Relaxed surfaces of Er2SbCl2 (P-3m1)

Miller indices refer to the conventional cell with roughly a = 4.1 Å, c = 9.3 Å. A slab's termination, or an adsorbate's site, needn't be the most stable one. Unless it was free, the lattice is the bulk crystal's, which may come from another functional.

A (0001) slab (4 Cl, 4 Er and 2 Sb atoms), relaxed in r2SCAN+D4:
10
Lattice="4.1008 0 0 -2.0504 3.5514 0 0 0 31.0885" pbc="T T F"
Cl 0 2.368 7.617
Er 2.05 1.184 9.129
Sb 0 0 10.872
Er 0 2.368 12.615
Cl 2.05 1.184 14.113
Cl 0 2.368 16.975
Er 2.05 1.184 18.473
Sb 0 0 20.216
Er 0 2.368 21.959
Cl 2.05 1.184 23.471

A (10-11) slab (10 Cl, 10 Er and 5 Sb atoms), relaxed in r2SCAN+D4:
25
Lattice="4.1008 0 0 2.0504 9.9803 0 0 0 35.2872" pbc="T T F"
Cl 2.05 5.28 8.013
Er 4.101 6.137 9.524
Sb 2.05 7.857 10.781
Cl 4.101 4.031 11.096
Er 2.05 5.259 12.576
Er 4.101 8.565 12.804
Cl 2.05 2.848 14.184
Sb 4.101 6.219 14.418
Cl 2.05 9.683 14.372
Er 4.101 3.709 15.879
Er 2.05 7.467 16.074
Cl 4.101 1.467 17.527
Sb 2.05 4.926 17.644
Cl 4.101 8.384 17.76
Er 2.05 2.384 19.214
Er 4.101 6.142 19.409
Cl 2.05 0.168 20.915
Sb 4.101 3.632 20.869
Cl 2.05 7.003 21.103
Er 4.101 1.286 22.483
Er 2.05 4.592 22.711
Cl 4.101 5.82 24.191
Sb 2.05 1.994 24.506
Er 4.101 3.714 25.763
Cl 2.05 4.571 27.274

A (10-10) slab (10 Cl, 10 Er and 5 Sb atoms), relaxed in r2SCAN+D4:
25
Lattice="4.1008 0 0 0 9.3271 0 0 0 34.2206" pbc="T T F"
Cl 2.05 6.069 8.077
Er 0 7.473 9.125
Sb 2.05 0.203 9.647
Er 0 1.598 11.275
Cl 0 6.09 11.35
Cl 2.05 3.214 12.324
Er 2.05 7.772 12.278
Sb 0 0.013 13.64
Er 2.05 1.789 14.714
Cl 2.05 6.134 14.68
Cl 0 3.264 15.944
Er 0 7.546 15.921
Sb 2.05 0 17.11
Er 0 1.781 18.3
Cl 0 6.063 18.276
Cl 2.05 3.194 19.54
Er 2.05 7.538 19.507
Sb 0 9.314 20.58
Er 2.05 1.555 21.943
Cl 2.05 6.113 21.896
Cl 0 3.237 22.87
Er 0 7.729 22.946
Sb 2.05 9.124 24.573
Er 0 1.854 25.096
Cl 2.05 3.259 26.144

A (01-13) slab (12 Cl, 12 Er and 6 Sb atoms), relaxed in r2SCAN+D4:
30
Lattice="4.1008 0 0 -2.0504 14.16 0 0 0 28.734" pbc="T T F"
Cl 0 3.908 7.59
Sb 2.05 14.068 8.121
Er 2.05 2.052 8.167
Er 0 12.295 9.289
Cl 2.05 10.555 9.488
Cl 2.05 6.636 9.979
Er 0 4.727 10.266
Sb 2.05 2.759 10.913
Er 0 0.705 11.189
Cl 0 13.035 11.802
Cl 0 9.25 12.318
Er 2.05 7.381 12.661
Sb 0 5.33 13.192
Er 2.05 3.26 13.757
Cl 0 1.406 14.008
Cl 2.05 11.954 14.726
Er 0 10.1 14.977
Sb 2.05 8.03 15.542
Er 0 5.979 16.073
Cl 2.05 4.111 16.416
Cl 2.05 0.326 16.932
Er 2.05 12.656 17.545
Sb 0 10.601 17.821
Er 2.05 8.634 18.468
Cl 0 6.725 18.755
Cl 0 2.805 19.246
Er 2.05 1.065 19.445
Er 0 11.309 20.567
Sb 2.05 13.453 20.613
Cl 2.05 9.452 21.144

A (01-11) slab (10 Cl, 10 Er and 5 Sb atoms), relaxed in r2SCAN+D4:
25
Lattice="4.1008 0 0 -2.0504 9.9803 0 0 0 30.6746" pbc="T T F"
Cl 2.05 6.362 7.811
Sb 0 0.133 8.279
Er 0 7.998 8.469
Er 2.05 2.006 9.326
Cl 0 3.887 9.75
Cl 0 7.461 11.038
Er 2.05 9.356 11.341
Sb 2.05 1.316 12.088
Er 0 3.358 12.472
Cl 2.05 5.166 13.097
Cl 2.05 8.664 14.189
Er 2.05 0.436 14.854
Sb 0 2.527 15.337
Er 2.05 4.619 15.821
Cl 0 6.371 16.486
Cl 0 9.869 17.578
Er 0 1.697 18.203
Sb 2.05 3.739 18.587
Er 0 5.679 19.333
Cl 2.05 7.575 19.637
Cl 0 1.168 20.924
Er 2.05 3.049 21.349
Er 2.05 7.037 22.206
Sb 0 4.922 22.396
Cl 0 8.673 22.863

A (02-23) slab (16 Cl, 16 Er and 8 Sb atoms), relaxed in r2SCAN+D4:
40
Lattice="4.1008 0 0 -2.0504 21.4823 0 0 0 26.9708" pbc="T T F"
Sb 2.05 9.888 7.643
Cl 2.05 6.112 7.8
Er 0 7.832 8.182
Er 0 11.904 8.387
Cl 2.05 13.841 8.427
Sb 0 0.05 9.253
Cl 2.05 17.752 9.367
Er 0 19.465 9.761
Er 2.051 2.065 10.014
Cl 0 3.987 10.094
Cl 0 7.741 10.801
Er 2.05 9.673 10.792
Sb 0 11.724 11.223
Er 2.05 13.839 11.22
Cl 0 15.665 11.721
Cl 0 19.363 12.377
Er 2.05 21.277 12.397
Sb 2.05 1.832 12.855
Er 0 3.943 12.864
Cl 2.05 5.768 13.319
Cl 2.05 9.376 13.652
Er 0 11.201 14.107
Sb 2.05 13.312 14.116
Er 0 15.35 14.574
Cl 2.05 17.264 14.594
Cl 2.05 20.962 15.25
Sb 0 3.42 15.748
Er 2.05 1.306 15.751
Er 2.05 5.471 16.179
Cl 0 7.403 16.169
Cl 0 11.157 16.877
Er 2.05 13.079 16.956
Er 2.05 17.162 17.209
Cl 0 18.875 17.604
Sb 0 15.094 17.718
Cl 2.05 1.304 18.544
Er 0 3.241 18.584
Er 0 7.313 18.789
Cl 2.05 9.032 19.171
Sb 2.05 5.257 19.328

A (01-12) slab (12 Cl, 12 Er and 6 Sb atoms), relaxed in r2SCAN+D4:
30
Lattice="4.1008 0 0 0 11.7236 0 0 0 29.6364" pbc="T T F"
Sb 2.05 9.546 7.344
Cl 2.05 1.841 7.615
Er 0 11.642 7.818
Cl 2.05 5.829 7.985
Er 0 7.578 8.138
Er 2.05 2.132 10.393
Cl 0 4.048 10.541
Er 2.05 9.726 10.502
Sb 0 0.072 10.655
Cl 0 7.817 10.745
Er 0 4.23 13.307
Cl 2.05 6.13 13.312
Sb 2.05 2.116 13.386
Cl 2.05 9.827 13.412
Er 0 11.703 13.548
Er 2.05 6.475 16.088
Cl 0 8.351 16.225
Cl 0 0.325 16.324
Er 2.05 2.225 16.329
Sb 0 4.338 16.251
Cl 2.05 10.361 18.891
Sb 2.05 6.383 18.982
Cl 2.05 2.406 19.095
Er 0 8.452 19.134
Er 0 4.323 19.243
Er 2.05 10.601 21.499
Cl 0 0.626 21.651
Er 2.05 6.537 21.818
Cl 0 4.613 22.021
Sb 0 8.632 22.292

A (02-21) slab (14 Cl, 14 Er and 7 Sb atoms), relaxed in r2SCAN+D4 with the first 13 atoms held:
35
Lattice="4.1008 0 0 -2.0504 18.9893 0 0 0 29.1856" pbc="T T F"
Cl 2.05 4.29 12.824
Sb 0 10.491 12.848
Cl 2.05 16.691 12.873
Er 2.05 12.425 13.685
Er 0 18.383 13.756
Sb 0 1.328 14.593
Cl 2.05 7.529 14.617
Cl 0 14.117 14.568
Er 2.05 3.263 15.43
Er 0 9.221 15.5
Cl 0 4.955 16.313
Sb 2.05 11.155 16.337
Cl 0 17.355 16.362
Cl 2.05 6.21 8.072
Er 0 7.787 8.844
Sb 2.05 9.906 8.978
Cl 0 16.231 9.523
Er 0 11.627 10.264
Er 2.05 17.71 10.481
Sb 2.05 0.797 10.818
Cl 2.05 13.388 11.026
Cl 0 6.842 11.289
Er 2.05 8.651 11.905
Er 0 2.544 12.061
Er 0 0.112 17.124
Er 0 12.995 17.28
Cl 2.05 14.804 17.897
Cl 0 8.258 18.16
Sb 2.05 1.86 18.367
Er 0 3.936 18.705
Er 2.05 10.019 18.922
Cl 2.05 5.414 19.663
Sb 0 11.74 20.208
Er 2.05 13.859 20.342
Cl 0 15.436 21.113
